Relaxed structures from a DFT study of CH3N(C)CH3 adsorbed on Al/Rh-terminated RhAl(110)

They can include metastable forms and reference structures, such as a clean host or a free molecule. Learned potentials proposed many of the starting structures, and made any amorphous part.

A slab (Al32C3H6NRh32), relaxed in rev-vdW-DF2 with the first 32 atoms held:
74
Lattice="10.3569 0 0 -3.4523 9.7646 0 0 0 25" pbc="T T F"
Rh 0.863 1.221 6
Al 3.452 1.221 6
Rh 6.042 1.221 6
Al 8.631 1.221 6
Al 0 3.662 6
Rh 2.589 3.662 6
Al 5.178 3.662 6
Rh 7.768 3.662 6
Rh -0.863 6.103 6
Al 1.726 6.103 6
Rh 4.315 6.103 6
Al 6.905 6.103 6
Al -1.726 8.544 6
Rh 0.863 8.544 6
Al 3.452 8.544 6
Rh 6.042 8.544 6
Al 0 0 8.114
Rh 2.589 0 8.114
Al 5.178 0 8.114
Rh 7.768 0 8.114
Rh -0.863 2.441 8.114
Al 1.726 2.441 8.114
Rh 4.315 2.441 8.114
Al 6.905 2.441 8.114
Al -1.726 4.882 8.114
Rh 0.863 4.882 8.114
Al 3.452 4.882 8.114
Rh 6.042 4.882 8.114
Rh -2.589 7.324 8.114
Al 0 7.324 8.114
Rh 2.589 7.324 8.114
Al 5.179 7.324 8.114
Rh 0.848 1.238 10.198
Al 3.452 1.22 10.243
Rh 6.057 1.203 10.198
Al 8.631 1.221 10.245
Al 0.01 3.675 10.241
Rh 2.583 3.667 10.188
Al 5.173 3.666 10.247
Rh 7.79 3.653 10.198
Rh -0.856 6.098 10.188
Rh 4.309 6.108 10.188
Al 6.905 6.103 10.243
Al -1.72 8.54 10.247
Rh 0.87 8.539 10.188
Al 3.443 8.531 10.241
Rh 6.02 8.553 10.198
Al 1.726 6.103 10.263
Rh 2.616 -0.001 12.249
Rh 4.29 2.442 12.249
Rh 6.032 4.907 12.249
Rh -2.579 7.299 12.249
Rh 0.841 4.851 12.266
Rh 2.611 7.354 12.266
Rh 7.831 0.09 12.374
Rh 9.43 2.352 12.373
Al 6.809 2.509 12.403
Al 3.45 4.884 12.429
Al 0.003 7.322 12.429
Al -3.355 9.696 12.4
Al 5.199 0.019 12.467
Al 1.706 2.422 12.466
Al 8.619 4.856 12.467
Al 5.19 7.349 12.466
C 8.645 1.211 13.823
N 8.659 1.201 15.139
H -0.497 2.913 15.237
H 3.998 9.261 15.238
C 7.958 0.181 15.925
C 9.386 2.204 15.925
H -0.206 1.706 16.54
H 5.231 9.392 16.541
H 7.223 0.667 16.587
H 8.683 2.734 16.587

A slab (Al32C3H6NRh32), relaxed in rev-vdW-DF2 with the first 32 atoms held:
74
Lattice="10.3569 0 0 -3.4523 9.7646 0 0 0 25" pbc="T T F"
Rh 0.863 1.221 6
Al 3.452 1.221 6
Rh 6.042 1.221 6
Al 8.631 1.221 6
Al 0 3.662 6
Rh 2.589 3.662 6
Al 5.178 3.662 6
Rh 7.768 3.662 6
Rh -0.863 6.103 6
Al 1.726 6.103 6
Rh 4.315 6.103 6
Al 6.905 6.103 6
Al -1.726 8.544 6
Rh 0.863 8.544 6
Al 3.452 8.544 6
Rh 6.042 8.544 6
Al 0 0 8.114
Rh 2.589 0 8.114
Al 5.178 0 8.114
Rh 7.768 0 8.114
Rh -0.863 2.441 8.114
Al 1.726 2.441 8.114
Rh 4.315 2.441 8.114
Al 6.905 2.441 8.114
Al -1.726 4.882 8.114
Rh 0.863 4.882 8.114
Al 3.452 4.882 8.114
Rh 6.042 4.882 8.114
Rh -2.589 7.324 8.114
Al 0 7.324 8.114
Rh 2.589 7.324 8.114
Al 5.179 7.324 8.114
Rh 0.848 1.238 10.198
Al 3.452 1.22 10.243
Rh 6.057 1.203 10.198
Al 8.63 1.221 10.245
Al 0.01 3.675 10.241
Rh 2.582 3.667 10.188
Al 5.173 3.666 10.247
Rh 7.79 3.653 10.198
Rh -0.856 6.098 10.188
Rh 4.309 6.108 10.188
Al 6.905 6.103 10.243
Al -1.72 8.54 10.247
Rh 0.87 8.539 10.188
Al 3.443 8.531 10.241
Rh 6.02 8.553 10.198
Al 1.726 6.103 10.263
Rh 2.616 -0.001 12.249
Rh 4.289 2.442 12.249
Rh 6.032 4.907 12.249
Rh -2.58 7.299 12.249
Rh 0.841 4.851 12.266
Rh 2.611 7.355 12.266
Rh 7.831 0.09 12.373
Rh 9.43 2.352 12.373
Al 6.809 2.509 12.402
Al 3.45 4.884 12.429
Al 0.003 7.322 12.429
Al -3.356 9.696 12.4
Al 5.199 0.02 12.467
Al 1.706 2.422 12.466
Al 8.619 4.857 12.467
Al 5.19 7.349 12.466
C 8.642 1.213 13.823
N 8.652 1.206 15.139
H -0.501 2.915 15.237
H 3.99 9.266 15.237
C 7.948 0.188 15.925
C 9.376 2.21 15.925
H -0.22 1.713 16.547
H 5.218 9.4 16.546
H 7.21 0.675 16.582
H 8.67 2.744 16.58

A slab (Al32C3H6NRh32), relaxed in rev-vdW-DF2 with the first 32 atoms held:
74
Lattice="10.3569 0 0 -3.4523 9.7646 0 0 0 25" pbc="T T F"
Rh 0.863 1.221 6
Al 3.452 1.221 6
Rh 6.042 1.221 6
Al 8.631 1.221 6
Al 0 3.662 6
Rh 2.589 3.662 6
Al 5.178 3.662 6
Rh 7.768 3.662 6
Rh -0.863 6.103 6
Al 1.726 6.103 6
Rh 4.315 6.103 6
Al 6.905 6.103 6
Al -1.726 8.544 6
Rh 0.863 8.544 6
Al 3.452 8.544 6
Rh 6.042 8.544 6
Al 0 0 8.114
Rh 2.589 0 8.114
Al 5.178 0 8.114
Rh 7.768 0 8.114
Rh -0.863 2.441 8.114
Al 1.726 2.441 8.114
Rh 4.315 2.441 8.114
Al 6.905 2.441 8.114
Al -1.726 4.882 8.114
Rh 0.863 4.882 8.114
Al 3.452 4.882 8.114
Rh 6.042 4.882 8.114
Rh -2.589 7.324 8.114
Al 0 7.324 8.114
Rh 2.589 7.324 8.114
Al 5.179 7.324 8.114
Rh 0.878 1.203 10.198
Al 3.453 1.22 10.245
Rh 6.026 1.238 10.198
Al 8.631 1.221 10.243
Al -0.006 3.666 10.247
Rh 2.611 3.653 10.198
Al 5.188 3.675 10.241
Rh 7.761 3.667 10.188
Rh -0.87 6.108 10.188
Al 1.726 6.103 10.243
Rh 4.322 6.098 10.188
Al -1.736 8.531 10.241
Al 3.458 8.54 10.247
Rh 6.048 8.539 10.188
Rh 0.841 8.552 10.198
Al 6.904 6.103 10.263
Rh 7.794 -0.001 12.249
Rh 9.467 2.442 12.249
Rh 0.853 4.907 12.249
Rh 2.599 7.299 12.249
Rh 6.019 4.851 12.266
Rh -2.567 7.355 12.266
Rh 2.653 0.089 12.373
Rh 4.253 2.351 12.373
Al 1.629 2.51 12.4
Al 8.628 4.884 12.429
Al 5.181 7.322 12.429
Al 1.822 9.697 12.403
Al 0.02 0.019 12.466
Al 6.884 2.422 12.468
Al 3.441 4.857 12.466
Al 0.012 7.349 12.468
C 3.436 1.232 13.823
N 3.419 1.244 15.139
H 4.629 2.949 15.237
H -1.236 9.299 15.238
C 2.69 0.244 15.925
C 4.12 2.265 15.924
H 1.923 0.744 16.538
H 3.394 2.82 16.54
H 4.855 1.78 16.587
H -0.061 9.48 16.59

A slab (Al32C3H6NRh32), relaxed in rev-vdW-DF2 with the first 32 atoms held:
74
Lattice="10.3569 0 0 -3.4523 9.7646 0 0 0 25" pbc="T T F"
Rh 0.863 1.221 6
Al 3.452 1.221 6
Rh 6.042 1.221 6
Al 8.631 1.221 6
Al 0 3.662 6
Rh 2.589 3.662 6
Al 5.178 3.662 6
Rh 7.768 3.662 6
Rh -0.863 6.103 6
Al 1.726 6.103 6
Rh 4.315 6.103 6
Al 6.905 6.103 6
Al -1.726 8.544 6
Rh 0.863 8.544 6
Al 3.452 8.544 6
Rh 6.042 8.544 6
Al 0 0 8.114
Rh 2.589 0 8.114
Al 5.178 0 8.114
Rh 7.768 0 8.114
Rh -0.863 2.441 8.114
Al 1.726 2.441 8.114
Rh 4.315 2.441 8.114
Al 6.905 2.441 8.114
Al -1.726 4.882 8.114
Rh 0.863 4.882 8.114
Al 3.452 4.882 8.114
Rh 6.042 4.882 8.114
Rh -2.589 7.324 8.114
Al 0 7.324 8.114
Rh 2.589 7.324 8.114
Al 5.179 7.324 8.114
Rh 0.87 1.216 10.188
Al 3.443 1.207 10.241
Rh 6.02 1.229 10.198
Al 8.637 1.216 10.247
Rh 2.605 3.644 10.198
Al 0 3.662 10.243
Al 5.178 3.662 10.245
Rh 7.753 3.679 10.198
Rh -0.87 6.108 10.188
Al 1.721 6.107 10.247
Rh 4.337 6.094 10.198
Al 6.914 6.116 10.241
Rh 0.857 8.549 10.188
Al 3.452 8.543 10.243
Rh 6.049 8.539 10.188
Al -1.726 8.544 10.263
Rh -0.836 2.44 12.249
Rh 0.838 4.883 12.249
Rh 2.58 7.347 12.25
Rh 4.326 9.739 12.249
Rh 2.611 0.031 12.266
Rh 7.746 7.292 12.266
Al 7.002 2.372 12.4
Rh 4.38 2.53 12.373
Rh 5.979 4.792 12.373
Al 3.357 4.949 12.402
Al -0.002 7.325 12.428
Al -3.449 9.763 12.429
Al 5.191 0.025 12.466
Al 1.748 2.461 12.467
Al 8.612 4.863 12.466
Al 5.167 7.297 12.467
C 5.191 3.653 13.823
N 5.207 3.642 15.139
H 3.996 1.938 15.237
H 6.404 5.355 15.237
C 4.51 2.619 15.925
C 5.938 4.641 15.925
H 5.239 2.06 16.533
H 6.711 4.142 16.53
H 3.781 3.102 16.594
H 5.239 5.164 16.596
